Relaxed structures: I4/mmm In(110) on I-42d MgSiAs2(101)

13 cells of In(110) on 4 of MgSiAs2(101), with [5-51] along [010]; the film is strained by +1.4% and −1.1% in the plane and −0.1% along its normal. The learned potential PET-MAD placed the film on the substrate, for up to three pairs of terminations. DFT then relaxed up to 6 Å on each side of the interface, with the rest of the substrate held and the rest of the film rigid, and the same atoms of each slab alone.

The interface (As80In65Mg40Si40), relaxed in r2SCAN+rVV10:
225
Lattice="11.8016 0 0 0 12.1927 0 0 0 50.4" pbc="T T F"
As 1.973 11.892 6.696
As 7.874 11.892 6.696
Mg 0.703 9.879 7.537
Mg 6.604 9.879 7.537
Mg 0.472 1.369 7.971
Mg 6.373 1.369 7.971
As 1.628 3.747 8.279
As 7.529 3.747 8.279
As 4.248 9.484 8.469
As 10.149 9.484 8.469
Si 2.984 11.473 8.737
Si 8.884 11.473 8.737
As 1.258 7.453 9.232
As 7.159 7.453 9.232
Si 0.31 5.349 9.307
Si 6.211 5.349 9.307
As 4.251 1.155 9.497
As 10.152 1.155 9.497
Si 3 3.054 10.091
Si 8.901 3.054 10.091
Si 5.794 9.175 10.215
Si 11.695 9.175 10.215
As 4.375 4.934 10.607
As 10.276 4.934 10.607
As 1.496 10.916 10.574
As 7.397 10.916 10.574
Mg 2.864 6.967 11.311
Mg 8.765 6.967 11.311
Mg 0.037 0.71 11.457
Mg 5.937 0.71 11.457
As 1.713 2.647 12.048
As 7.613 2.647 12.048
As 4.6 8.711 12.145
As 10.501 8.711 12.145
Mg 0 4.532 12.721
Mg 5.901 4.532 12.721
Mg 2.95 10.628 12.721
Mg 8.851 10.628 12.721
As 4.426 0.419 13.553
As 10.326 0.419 13.553
As 1.475 6.516 13.553
As 7.376 6.516 13.553
Si 2.95 2.197 14.012
Si 8.851 2.197 14.012
Si 0 8.294 14.012
Si 5.901 8.294 14.012
As 4.213 4.079 14.658
As 10.114 4.079 14.658
As 1.262 10.175 14.658
As 7.163 10.175 14.658
Si 2.95 5.96 15.303
Si 8.851 5.96 15.303
Si 0 12.056 15.303
Si 5.901 12.056 15.303
As 1.475 1.641 15.762
As 7.376 1.641 15.762
As 4.426 7.738 15.762
As 10.326 7.738 15.762
Mg 0 3.625 16.594
Mg 5.901 3.625 16.594
Mg 2.95 9.722 16.594
Mg 8.851 9.722 16.594
As 1.688 5.507 17.239
As 7.589 5.507 17.239
As 4.638 11.603 17.239
As 10.539 11.603 17.239
Mg 2.95 1.291 17.885
Mg 8.851 1.291 17.885
Mg 0 7.388 17.885
Mg 5.901 7.388 17.885
As 4.426 3.275 18.717
As 10.326 3.275 18.717
As 1.475 9.372 18.717
As 7.376 9.372 18.717
Si 2.95 5.053 19.176
Si 8.851 5.053 19.176
Si 0 11.15 19.176
Si 5.901 11.15 19.176
As 1.262 0.838 19.821
As 7.163 0.838 19.821
As 4.213 6.934 19.821
As 10.114 6.934 19.821
Si 0 2.719 20.467
Si 5.901 2.719 20.467
Si 2.95 8.815 20.467
Si 8.851 8.815 20.467
As 1.475 4.497 20.926
As 7.376 4.497 20.926
As 4.426 10.594 20.926
As 10.326 10.594 20.926
Mg 2.95 0.385 21.758
Mg 8.851 0.385 21.758
Mg 0 6.481 21.758
Mg 5.901 6.481 21.758
As 4.638 2.266 22.403
As 10.539 2.266 22.403
As 1.688 8.362 22.403
As 7.589 8.362 22.403
Mg 2.95 4.147 23.049
Mg 8.851 4.147 23.049
Mg 0 10.243 23.049
Mg 5.901 10.243 23.049
As 1.475 0.035 23.88
As 7.376 0.035 23.88
As 4.426 6.131 23.88
As 10.326 6.131 23.88
Si 0 1.813 24.34
Si 5.901 1.813 24.34
Si 2.95 7.909 24.34
Si 8.851 7.909 24.34
As 1.262 3.694 24.985
As 7.163 3.694 24.985
As 4.213 9.79 24.985
As 10.114 9.79 24.985
Si 0 5.575 25.63
Si 5.901 5.575 25.63
Si 2.95 11.671 25.63
Si 8.851 11.671 25.63
As 4.426 1.257 26.09
As 10.326 1.257 26.09
As 1.475 7.353 26.09
As 7.376 7.353 26.09
Mg 2.95 3.241 26.921
Mg 8.851 3.241 26.921
Mg 0 9.337 26.921
Mg 5.901 9.337 26.921
As 4.644 5.132 27.578
As 10.54 5.146 27.564
As 1.685 11.219 27.567
As 7.592 11.22 27.579
Mg 5.842 0.85 28.233
Mg 11.8 0.882 28.214
Mg 2.957 7.012 28.206
Mg 8.834 7.001 28.238
As 7.321 2.85 28.964
As 1.444 2.892 28.988
As 4.386 9.029 29.019
As 10.312 8.992 29.049
Si 0.044 4.702 29.469
Si 5.93 4.658 29.499
Si 2.916 10.796 29.529
Si 8.834 10.763 29.53
As 10.154 0.413 30.185
As 4.162 0.471 30.2
As 1.307 6.567 30.169
As 7.156 6.557 30.204
Si 8.826 2.322 30.68
Si 2.824 2.34 30.805
Si 5.819 8.434 30.774
Si 11.78 8.42 30.804
As 10.244 4.153 31.102
As 4.381 4.084 31.209
As 7.311 10.224 31.284
As 1.401 10.269 31.292
Mg 2.956 6.074 32.145
Mg 8.87 6.131 32.157
Mg 5.711 12.095 32.235
In 11.352 12.019 32.62
As 4.718 7.916 32.783
As 10.726 7.868 32.804
In 8.016 1.803 33.123
In 1.692 1.893 33.174
Mg 8.936 9.634 33.245
In 5.396 2.944 33.441
In 10.782 3.092 33.544
In 2.966 9.821 33.518
In 1.269 4.895 34.285
In 6.915 7.419 34.342
In 3.8 0.298 34.442
In 7.953 4.534 34.619
In 0.842 8.162 34.7
In 9.214 12.029 34.888
In 4.172 5.181 35.232
In 2.076 2.698 36.319
In 7.992 9.482 36.337
In 6.094 11.75 36.327
In 10.796 4.39 36.427
In 10.033 7.274 36.436
In 11.347 1.174 36.513
In 5.053 2.455 36.49
In 11.306 10.261 36.464
In 8.223 2.283 36.633
In 4.648 8.474 36.559
In 2.65 11.223 36.868
In 6.558 5.787 37.01
In 1.82 6.457 36.951
In 7.776 0.66 39.142
In 3.236 1.598 39.142
In 10.499 2.536 39.142
In 5.96 3.474 39.142
In 1.421 4.412 39.142
In 8.683 5.35 39.142
In 4.144 6.288 39.142
In 11.407 7.226 39.142
In 6.868 8.164 39.142
In 2.329 9.102 39.142
In 9.591 10.039 39.142
In 5.052 10.977 39.142
In 0.513 11.915 39.142
In 10.046 0.185 41.463
In 5.507 1.123 41.463
In 0.968 2.06 41.463
In 8.23 2.998 41.463
In 3.691 3.936 41.463
In 10.954 4.874 41.463
In 6.414 5.812 41.463
In 1.875 6.75 41.463
In 9.138 7.688 41.463
In 4.599 8.626 41.463
In 0.06 9.564 41.463
In 7.322 10.502 41.463
In 2.783 11.439 41.463
In 7.777 0.659 43.805
In 3.238 1.597 43.805
In 10.5 2.534 43.805
In 5.961 3.472 43.805
In 1.422 4.41 43.805
In 8.685 5.348 43.805
In 4.146 6.286 43.805
In 11.408 7.224 43.805
In 6.869 8.162 43.805
In 2.33 9.1 43.805
In 9.592 10.038 43.805
In 5.053 10.976 43.805
In 0.514 11.914 43.805

The strained slab of I4/mmm In(110) alone (In65), relaxed in r2SCAN+rVV10:
65
Lattice="11.8016 0 0 0 12.1927 0 0 0 22.4" pbc="T T F"
In 7.774 0.597 6.417
In 3.235 1.535 6.417
In 10.497 2.473 6.417
In 5.958 3.411 6.417
In 1.419 4.349 6.417
In 8.681 5.287 6.417
In 4.142 6.225 6.417
In 11.405 7.163 6.417
In 6.866 8.1 6.417
In 2.327 9.038 6.417
In 9.589 9.976 6.417
In 5.05 10.914 6.417
In 0.511 11.852 6.417
In 10.043 0.129 8.775
In 5.504 1.066 8.775
In 0.965 2.004 8.775
In 8.227 2.942 8.775
In 3.688 3.88 8.775
In 10.951 4.818 8.775
In 6.412 5.756 8.775
In 1.873 6.694 8.775
In 9.135 7.632 8.775
In 4.596 8.57 8.775
In 0.057 9.508 8.775
In 7.319 10.445 8.775
In 2.78 11.383 8.775
In 7.776 0.595 11.2
In 3.237 1.532 11.2
In 10.499 2.47 11.2
In 5.96 3.408 11.2
In 1.421 4.346 11.2
In 8.683 5.284 11.2
In 4.144 6.222 11.2
In 11.407 7.16 11.2
In 6.868 8.098 11.2
In 2.329 9.036 11.2
In 9.591 9.974 11.2
In 5.052 10.911 11.2
In 0.513 11.849 11.2
In 10.046 0.119 13.52
In 5.507 1.057 13.52
In 0.968 1.995 13.52
In 8.23 2.932 13.52
In 3.691 3.87 13.52
In 10.954 4.808 13.52
In 6.414 5.746 13.52
In 1.875 6.684 13.52
In 9.138 7.622 13.52
In 4.599 8.56 13.52
In 0.06 9.498 13.52
In 7.322 10.436 13.52
In 2.783 11.374 13.52
In 7.777 0.593 15.863
In 3.238 1.531 15.863
In 10.5 2.469 15.863
In 5.961 3.407 15.863
In 1.422 4.344 15.863
In 8.685 5.282 15.863
In 4.146 6.22 15.863
In 11.408 7.158 15.863
In 6.869 8.096 15.863
In 2.33 9.034 15.863
In 9.593 9.972 15.863
In 5.053 10.91 15.863
In 0.514 11.848 15.863

The interface (As80In65Mg40Si40), relaxed in r2SCAN+rVV10:
225
Lattice="11.8016 0 0 0 12.1927 0 0 0 50.4" pbc="T T F"
As 3.879 5.137 6.902
As 9.779 5.137 6.902
Mg 3.267 7.622 7.72
Mg 9.168 7.622 7.72
As 4.473 9.982 7.899
As 10.374 9.982 7.899
Mg 0.896 1.239 7.989
Mg 6.797 1.239 7.989
As 1.822 3.892 8.027
As 7.723 3.892 8.027
Si 2.836 11.668 8.491
Si 8.737 11.668 8.491
Si 5.691 5.374 8.551
Si 11.592 5.374 8.551
As 1.031 7.398 9.036
As 6.932 7.398 9.036
As 4.349 1.261 9.213
As 10.25 1.261 9.213
Si 5.776 9.337 9.798
Si 11.677 9.337 9.798
Si 3.106 3.167 9.942
Si 9.007 3.167 9.942
As 1.506 10.967 10.373
As 7.407 10.967 10.373
As 4.457 4.982 10.497
As 10.358 4.982 10.497
Mg 2.785 6.966 11.108
Mg 8.686 6.966 11.108
Mg 0.028 0.725 11.252
Mg 5.929 0.725 11.252
As 1.72 2.644 11.801
As 7.621 2.644 11.801
As 4.617 8.751 11.81
As 10.518 8.751 11.81
Mg 0 4.532 12.493
Mg 5.901 4.532 12.493
Mg 2.95 10.628 12.493
Mg 8.851 10.628 12.493
As 4.426 0.419 13.324
As 10.326 0.419 13.324
As 1.475 6.516 13.324
As 7.376 6.516 13.324
Si 2.95 2.197 13.784
Si 8.851 2.197 13.784
Si 0 8.294 13.784
Si 5.901 8.294 13.784
As 4.213 4.079 14.429
As 10.114 4.079 14.429
As 1.262 10.175 14.429
As 7.163 10.175 14.429
Si 2.95 5.96 15.075
Si 8.851 5.96 15.075
Si 0 12.056 15.075
Si 5.901 12.056 15.075
As 1.475 1.641 15.534
As 7.376 1.641 15.534
As 4.426 7.738 15.534
As 10.326 7.738 15.534
Mg 0 3.625 16.366
Mg 5.901 3.625 16.366
Mg 2.95 9.722 16.366
Mg 8.851 9.722 16.366
As 1.688 5.507 17.011
As 7.589 5.507 17.011
As 4.638 11.603 17.011
As 10.539 11.603 17.011
Mg 2.95 1.291 17.657
Mg 8.851 1.291 17.657
Mg 0 7.388 17.657
Mg 5.901 7.388 17.657
As 4.426 3.275 18.488
As 10.326 3.275 18.488
As 1.475 9.372 18.488
As 7.376 9.372 18.488
Si 2.95 5.053 18.947
Si 8.851 5.053 18.947
Si 0 11.15 18.947
Si 5.901 11.15 18.947
As 1.262 0.838 19.593
As 7.163 0.838 19.593
As 4.213 6.934 19.593
As 10.114 6.934 19.593
Si 0 2.719 20.238
Si 5.901 2.719 20.238
Si 2.95 8.815 20.238
Si 8.851 8.815 20.238
As 1.475 4.497 20.698
As 7.376 4.497 20.698
As 4.426 10.594 20.698
As 10.326 10.594 20.698
Mg 2.95 0.385 21.529
Mg 8.851 0.385 21.529
Mg 0 6.481 21.529
Mg 5.901 6.481 21.529
As 4.638 2.266 22.175
As 10.539 2.266 22.175
As 1.688 8.362 22.175
As 7.589 8.362 22.175
Mg 2.95 4.147 22.82
Mg 8.851 4.147 22.82
Mg 0 10.243 22.82
Mg 5.901 10.243 22.82
As 1.475 0.035 23.652
As 7.376 0.035 23.652
As 4.426 6.131 23.652
As 10.326 6.131 23.652
Si 0 1.813 24.111
Si 5.901 1.813 24.111
Si 2.95 7.909 24.111
Si 8.851 7.909 24.111
As 1.262 3.694 24.757
As 7.163 3.694 24.757
As 4.213 9.79 24.757
As 10.114 9.79 24.757
Si 0 5.575 25.402
Si 5.901 5.575 25.402
Si 2.95 11.671 25.402
Si 8.851 11.671 25.402
As 4.426 1.257 25.861
As 10.326 1.257 25.861
As 1.475 7.353 25.861
As 7.376 7.353 25.861
Mg 2.95 3.241 26.693
Mg 8.851 3.241 26.693
Mg 0 9.337 26.693
Mg 5.901 9.337 26.693
As 4.642 5.124 27.346
As 10.531 5.126 27.326
As 1.696 11.221 27.354
As 7.591 11.234 27.355
Mg 5.886 0.901 28.003
Mg 11.792 0.887 27.994
Mg 2.929 6.982 27.999
Mg 8.824 6.981 27.98
As 1.46 2.891 28.78
As 7.364 2.902 28.804
As 4.399 8.982 28.763
As 10.273 8.988 28.752
Si 5.903 4.679 29.287
Si 11.792 4.66 29.25
Si 2.964 10.756 29.293
Si 8.864 10.78 29.293
As 1.218 6.539 29.932
As 7.141 6.573 29.933
As 4.228 0.446 29.973
As 10.143 0.449 29.976
Si 5.822 8.447 30.547
Si 11.703 8.428 30.518
Si 2.896 2.317 30.55
Si 8.82 2.328 30.558
As 4.372 4.145 31.026
As 10.321 4.131 31.016
As 1.471 10.129 31.024
As 7.346 10.191 31.028
Mg 8.815 6.112 31.868
Mg 0.024 12.111 31.93
Mg 2.697 5.96 31.984
Mg 5.87 12.151 31.973
As 1.768 1.794 32.535
As 7.724 1.764 32.552
In 4.88 8.011 32.972
In 10.996 8.1 33.071
In 5.858 3.544 33.232
In 0.081 3.769 33.29
In 2.053 8.697 33.389
In 8.144 9.133 33.473
In 6.825 6.133 34.112
In 4.195 10.738 34.086
In 3.894 1.588 34.202
In 9.869 1.677 34.208
In 10.606 10.843 34.354
In 10.001 5.839 34.686
In 2.443 5.247 34.797
In 5.989 9.07 35.881
In 1.577 10.271 35.999
In 5.109 4.502 36.303
In 8.199 11.163 36.254
In 6.835 1.754 36.352
In 2.102 2.626 36.497
In 11.504 0.602 36.578
In 9.443 3.539 36.609
In 3.207 7.626 36.613
In 10.502 8.647 36.574
In 0.333 5.703 36.833
In 7.69 6.652 36.844
In 4.075 12.141 36.757
In 1.732 0.613 38.947
In 8.995 1.551 38.947
In 4.456 2.489 38.947
In 11.718 3.426 38.947
In 7.179 4.364 38.947
In 2.64 5.302 38.947
In 9.903 6.24 38.947
In 5.364 7.178 38.947
In 0.825 8.116 38.947
In 8.087 9.054 38.947
In 3.548 9.992 38.947
In 10.81 10.93 38.947
In 6.271 11.868 38.947
In 4.002 0.137 41.267
In 11.265 1.075 41.267
In 6.726 2.013 41.267
In 2.187 2.951 41.267
In 9.449 3.889 41.267
In 4.91 4.827 41.267
In 0.371 5.764 41.267
In 7.634 6.702 41.267
In 3.095 7.64 41.267
In 10.357 8.578 41.267
In 5.818 9.516 41.267
In 1.279 10.454 41.267
In 8.541 11.392 41.267
In 1.734 0.611 43.609
In 8.996 1.549 43.609
In 4.457 2.487 43.609
In 11.72 3.425 43.609
In 7.181 4.363 43.609
In 2.641 5.301 43.609
In 9.904 6.239 43.609
In 5.365 7.176 43.609
In 0.826 8.114 43.609
In 8.088 9.052 43.609
In 3.549 9.99 43.609
In 10.812 10.928 43.609
In 6.273 11.866 43.609
